Relaxed structures: NiAl(110) on Zr-ended CaZrO3(010) (orthorhombic perovskite structure)

The metal film is strained to fit the substrate, and the learned potential PET-MAD placed it. DFT then relaxed the substrate's upper half and the film's two nearest planes, with the rest of the film rigid.

The substrate's slab alone (16 Ca, 48 O and 16 Zr atoms), relaxed in r2SCAN+rVV10:
80
Lattice="5.5648 0 0 0 11.5106 0 0 0 33.998" pbc="T T F"
O 3.323 2.582 5.5
O 5.023 5.46 5.5
O 3.323 8.337 5.5
O 5.023 11.215 5.5
Ca 2.917 0.357 5.663
Ca 5.43 3.235 5.663
Ca 2.917 6.112 5.663
Ca 5.43 8.99 5.663
O 1.04 1.773 7.01
O 1.742 4.651 7.01
O 1.04 7.528 7.01
O 1.742 10.406 7.01
Zr 0.019 0.017 7.43
Zr 2.763 2.894 7.43
Zr 0.019 5.772 7.43
Zr 2.763 8.65 7.43
O 3.821 1.076 7.862
O 4.525 3.954 7.862
O 3.821 6.832 7.862
O 4.525 9.709 7.862
O 0.599 0.243 9.471
Ca 5.496 2.574 9.476
O 2.183 3.121 9.471
Ca 2.85 5.451 9.476
O 0.599 5.999 9.471
Ca 5.496 8.329 9.476
O 2.183 8.876 9.471
Ca 2.85 11.207 9.476
O 3.879 1.15 11
O 4.468 4.028 11
O 3.879 6.906 11
O 4.468 9.783 11
Zr 2.779 2.876 11.458
Zr 0.003 5.753 11.459
Zr 2.779 8.631 11.458
Zr 0.003 11.509 11.459
O 1.095 1.729 11.929
O 1.687 4.607 11.929
O 1.095 7.484 11.929
O 1.687 10.362 11.929
Ca 2.706 0.3 13.465
O 3.387 2.635 13.465
Ca 0.076 3.178 13.465
O 4.96 5.513 13.465
Ca 2.706 6.056 13.465
O 3.387 8.391 13.465
Ca 0.076 8.933 13.465
O 4.96 11.268 13.465
O 1.128 1.696 14.967
O 1.654 4.574 14.967
O 1.128 7.452 14.967
O 1.654 10.329 14.967
Zr 5.562 0.015 15.444
Zr 2.785 2.892 15.444
Zr 5.562 5.77 15.444
Zr 2.785 8.648 15.444
O 3.899 1.172 15.947
O 4.448 4.049 15.948
O 3.899 6.927 15.947
O 4.448 9.805 15.948
O 0.634 0.221 17.46
O 2.148 3.099 17.46
O 0.634 5.977 17.46
O 2.148 8.854 17.46
Ca 5.408 2.624 17.583
Ca 2.939 5.502 17.583
Ca 5.408 8.379 17.583
Ca 2.939 11.257 17.583
O 3.983 1.303 19.013
O 4.364 4.181 19.013
O 3.983 7.059 19.013
O 4.364 9.936 19.013
Zr 2.654 2.866 19.369
Zr 0.129 5.743 19.369
Zr 2.654 8.621 19.369
Zr 0.129 11.498 19.369
O 1.073 1.756 19.832
O 1.71 4.634 19.832
O 1.073 7.511 19.832
O 1.71 10.389 19.832

The strained film alone (24 Al and 24 Ni atoms), relaxed in r2SCAN+rVV10:
48
Lattice="5.5648 0 0 0 11.5106 0 0 0 33.998" pbc="T T F"
Al 1.376 1.702 21.88
Al 4.158 1.702 21.88
Al 1.376 5.539 21.88
Al 4.158 5.539 21.88
Al 1.376 9.376 21.88
Al 4.158 9.376 21.88
Ni 2.767 3.62 22.165
Ni 5.549 3.62 22.165
Ni 2.767 7.457 22.165
Ni 5.549 7.457 22.165
Ni 2.767 11.294 22.165
Ni 5.549 11.294 22.165
Ni 2.767 1.7 24.11
Ni 5.549 1.7 24.11
Al 1.376 3.618 24.095
Al 4.158 3.618 24.095
Ni 2.767 5.536 24.11
Ni 5.549 5.536 24.11
Al 1.376 7.455 24.095
Al 4.158 7.455 24.095
Ni 2.767 9.373 24.11
Ni 5.549 9.373 24.11
Al 1.376 11.292 24.095
Al 4.158 11.292 24.095
Al 1.376 1.698 26.152
Al 4.158 1.698 26.152
Ni 2.767 3.616 26.152
Ni 5.549 3.616 26.152
Al 1.376 5.535 26.152
Al 4.158 5.535 26.152
Ni 2.767 7.453 26.152
Ni 5.549 7.453 26.152
Al 1.376 9.372 26.152
Al 4.158 9.372 26.152
Ni 2.767 11.29 26.152
Ni 5.549 11.29 26.152
Ni 2.767 1.698 28.172
Ni 5.549 1.698 28.172
Al 1.376 3.616 28.172
Al 4.158 3.616 28.172
Ni 2.767 5.535 28.172
Ni 5.549 5.535 28.172
Al 1.376 7.453 28.172
Al 4.158 7.453 28.172
Ni 2.767 9.372 28.172
Ni 5.549 9.372 28.172
Al 1.376 11.29 28.172
Al 4.158 11.29 28.172
